Relaxed structures: P63/mmc Ti2InN(0001) on Fm-3m Rb2Te(111)

4 cells of Ti2InN(0001) on 1 of Rb2Te(111), with [2-1-10] along [10-1]; the film is strained by −2.1% and −2.1% in the plane and +1.5% along its normal. The learned potential PET-MAD placed the film on the substrate, for up to three pairs of terminations. DFT then relaxed up to 6 Å on each side of the interface, with the rest of the substrate held and the rest of the film rigid, and the same atoms of each slab alone.

The interface (8 In, 8 N, 8 Rb, 4 Te and 16 Ti atoms), relaxed in r2SCAN+rVV10:
44
Lattice="6.0023 0 0 -3.0011 5.1981 0 0 0 43.2" pbc="T T F"
Rb -0.002 3.47 6.599
Te -0.002 0.004 7.781
Rb 3.005 1.74 9.048
Rb 0 0 11.483
Te 3.001 1.733 12.708
Rb 0 3.465 13.933
Rb 3.001 1.733 16.384
Te 0 3.465 17.609
Rb 0 0 18.834
Rb -0.067 3.441 21.432
Rb 2.932 1.708 21.657
Te 2.928 5.173 22.509
Ti -0.08 1.743 24.798
Ti 2.922 1.707 24.848
Ti -1.547 4.288 24.795
Ti 1.391 4.29 24.798
N 1.416 0.833 25.919
N 4.436 0.833 25.922
N 2.926 3.448 25.92
N -0.073 3.437 25.97
Ti 1.433 2.567 27.078
Ti 4.428 2.568 27.076
Ti -0.071 5.171 27.076
Ti 2.932 5.167 27.06
In -0.07 1.703 29.479
In 2.931 1.703 29.479
In -1.57 4.302 29.479
In 1.431 4.302 29.479
Ti 1.429 2.567 31.85
Ti 4.43 2.567 31.85
Ti -0.072 5.166 31.85
Ti 2.929 5.166 31.85
N 1.428 0.835 32.991
N 4.429 0.835 32.991
N -0.073 3.433 32.991
N 2.929 3.433 32.991
Ti -0.072 1.699 34.125
Ti 2.929 1.699 34.125
Ti -1.573 4.298 34.125
Ti 1.429 4.298 34.125
In 1.423 2.559 36.597
In 4.424 2.559 36.597
In -0.078 5.158 36.597
In 2.923 5.158 36.597

The strained slab of P63/mmc Ti2InN(0001) alone (8 In, 8 N and 16 Ti atoms), relaxed in r2SCAN+rVV10:
32
Lattice="6.0023 0 0 -3.0011 5.1981 0 0 0 25.6" pbc="T T F"
Ti -0.089 1.707 6.902
Ti 2.912 1.707 6.902
Ti -1.589 4.306 6.902
Ti 1.412 4.306 6.902
N 1.416 0.839 8.026
N 4.417 0.839 8.026
N -0.085 3.438 8.026
N 2.916 3.438 8.026
Ti 1.419 2.571 9.151
Ti 4.42 2.571 9.151
Ti -0.082 5.17 9.151
Ti 2.919 5.17 9.151
In -0.08 1.706 11.559
In 2.921 1.706 11.559
In -1.581 4.306 11.559
In 1.42 4.306 11.559
Ti 1.418 2.57 13.931
Ti 4.419 2.57 13.931
Ti -0.083 5.169 13.931
Ti 2.919 5.169 13.931
N 1.417 0.838 15.072
N 4.419 0.838 15.072
N -0.083 3.437 15.072
N 2.918 3.437 15.072
Ti -0.083 1.703 16.206
Ti 2.918 1.703 16.206
Ti -1.583 4.302 16.206
Ti 1.418 4.302 16.206
In 1.412 2.562 18.677
In 4.413 2.562 18.677
In -0.088 5.161 18.677
In 2.913 5.161 18.677

The interface (8 In, 8 N, 8 Rb, 4 Te and 16 Ti atoms), relaxed in r2SCAN+rVV10:
44
Lattice="6.0023 0 0 -3.0011 5.1981 0 0 0 44.8" pbc="T T F"
Rb -0.002 3.47 6.833
Te -0.002 0.004 8.014
Rb 3.005 1.74 9.281
Rb 0 0 11.716
Te 3.001 1.733 12.941
Rb 0 3.465 14.167
Rb 3.001 1.733 16.617
Te 0 3.465 17.842
Rb 0 0 19.067
Rb 0.007 3.5 21.581
Te 0.008 0.037 22.604
Rb 3.007 1.77 23.186
In 0.02 0.044 26.068
In 3.023 0.028 26.395
In -1.466 2.65 26.393
In 1.508 2.65 26.397
Ti 1.514 0.902 28.779
Ti 4.535 0.903 28.781
Ti 0.023 3.507 28.809
Ti 3.025 3.52 28.778
N 0.02 1.775 29.945
N 3.02 1.777 29.932
N -1.483 4.377 29.946
N 1.522 4.377 29.945
Ti 0.014 0.047 31.079
Ti 3.016 0.05 31.078
Ti -1.489 2.645 31.078
Ti 1.519 2.644 31.077
In 1.521 0.911 33.473
In 4.523 0.911 33.473
In 0.021 3.51 33.473
In 3.022 3.51 33.473
Ti 0.021 0.041 35.849
Ti 3.022 0.041 35.849
Ti -1.479 2.64 35.849
Ti 1.522 2.64 35.849
N 0.021 1.776 36.974
N 3.022 1.776 36.974
N -1.479 4.375 36.974
N 1.522 4.375 36.974
Ti 1.523 0.905 38.108
Ti 4.524 0.905 38.108
Ti 0.023 3.504 38.108
Ti 3.024 3.504 38.108

The strained slab of P63/mmc Ti2InN(0001) alone (8 In, 8 N and 16 Ti atoms), relaxed in r2SCAN+rVV10:
32
Lattice="6.0023 0 0 -3.0011 5.1981 0 0 0 25.6" pbc="T T F"
In 0.025 0.052 6.907
In 3.026 0.052 6.908
In -1.475 2.651 6.908
In 1.526 2.651 6.908
Ti 1.527 0.916 9.35
Ti 4.529 0.916 9.35
Ti 0.027 3.515 9.35
Ti 3.028 3.515 9.35
N 0.023 1.785 10.511
N 3.024 1.785 10.511
N -1.478 4.384 10.511
N 1.523 4.384 10.511
Ti 0.017 0.056 11.644
Ti 3.018 0.056 11.644
Ti -1.483 2.655 11.644
Ti 1.518 2.655 11.644
In 1.524 0.918 14.042
In 4.526 0.918 14.042
In 0.024 3.518 14.042
In 3.025 3.518 14.042
Ti 0.024 0.049 16.419
Ti 3.025 0.049 16.419
Ti -1.476 2.648 16.419
Ti 1.525 2.648 16.419
N 0.024 1.783 17.544
N 3.025 1.783 17.544
N -1.476 4.382 17.544
N 1.525 4.382 17.544
Ti 1.526 0.912 18.678
Ti 4.527 0.912 18.678
Ti 0.026 3.512 18.678
Ti 3.027 3.512 18.678
